Relaxed crystal structures

Cd2SbP2I (C2/c), relaxed in r2SCAN+rVV10:
{"group": "C2/c", "cell": {"a": 8.693, "b": 9.68, "c": 7.816, "beta": 99.11}, "sites": [["Cd", "8f", 0.2273, 0.1338, 0.285], ["Sb", "4e", 0, 0.7792, 0.25], ["P", "8f", 0.1102, 0.0432, 0.9739], ["I", "4e", 0, 0.3696, 0.25]]}

SbI3 (R-3), relaxed in r2SCAN+rVV10:
{"group": "R-3", "cell": {"a": 7.423, "c": 20.701}, "sites": [["Sb", "6c", 0, 0, 0.1683], ["I", "18f", 0.3366, 0.3309, 0.0809]]}

SbI3 (R-3c), relaxed in r2SCAN+rVV10:
{"group": "R-3c", "cell": {"a": 7.355, "c": 20.507}, "sites": [["Sb", "6b", 0, 0, 0], ["I", "18e", 0.6793, 0, 0.25]]}

PI3 (P63), relaxed in r2SCAN+rVV10:
{"group": "P6_3", "cell": {"a": 7.065, "c": 7.302}, "sites": [["P", "2b", "1/3", "2/3", 0.153], ["I", "6c", 0.025, 0.3397, 0.0092]]}

PI3 (R-3), relaxed in r2SCAN+rVV10:
{"group": "R-3", "cell": {"a": 7.077, "c": 21.347}, "sites": [["P", "6c", 0, 0, 0.2002], ["I", "18f", 0.3489, 0.3316, 0.0814]]}

SbI3 (R3c), relaxed in r2SCAN+rVV10:
{"group": "R3c", "cell": {"a": 7.393, "c": 21.431}, "sites": [["Sb", "6a", 0, 0, 0.019], ["I", "18b", 0.6764, -0.011, 0.2498]]}

SbI3 (Cc), relaxed in r2SCAN+rVV10:
{"group": "Cc", "cell": {"a": 7.381, "b": 12.806, "c": 7.558, "beta": 108.97}, "sites": [["Sb", "4a", 0.97, 0.083, 0.24], ["I", "4a", 0.2139, 0.0771, -0.0522], ["I", "4a", 0.7091, 0.9121, -0.0501], ["I", "4a", 0.2009, 0.2531, 0.4301]]}

SbI3 (C2/m), relaxed in r2SCAN+rVV10:
{"group": "C2/m", "cell": {"a": 22.385, "b": 4.292, "c": 6.908, "beta": 91.22}, "sites": [["Sb", "4i", 0.3466, 0, 0.0327], ["I", "4i", 0.1064, 0, 0.2311], ["I", "4i", 0.7799, 0, 0.2703], ["I", "4i", 0.4452, 0, 0.2781]]}

SbI3 (C2/m), relaxed in r2SCAN:
{"group": "C2/m", "cell": {"a": 23.009, "b": 4.341, "c": 7.182, "beta": 92.42}, "sites": [["Sb", "4i", 0.1539, 0, 0.4578], ["I", "4i", 0.0585, 0, 0.2144], ["I", "4i", 0.2807, 0, 0.7629], ["I", "4i", 0.3921, 0, 0.292]]}

SbI3 (C2/m), relaxed in r2SCAN+rVV10:
{"group": "C2/m", "cell": {"a": 22.507, "b": 4.281, "c": 7.427, "beta": 110.42}, "sites": [["Sb", "4i", 0.6555, 0, 0.0202], ["I", "4i", 0.9212, 0, 0.2523], ["I", "4i", 0.2485, 0, 0.2607], ["I", "4i", 0.585, 0, 0.2555]]}

SbI3 (C2/m), relaxed in r2SCAN+rVV10:
{"group": "C2/m", "cell": {"a": 22.531, "b": 4.287, "c": 10.159, "beta": 137.36}, "sites": [["Sb", "4i", 0.3526, 0, 0.0188], ["I", "4i", 0.194, 0, 0.2583], ["I", "4i", 0.8684, 0, 0.2617], ["I", "4i", 0.529, 0, 0.2538]]}
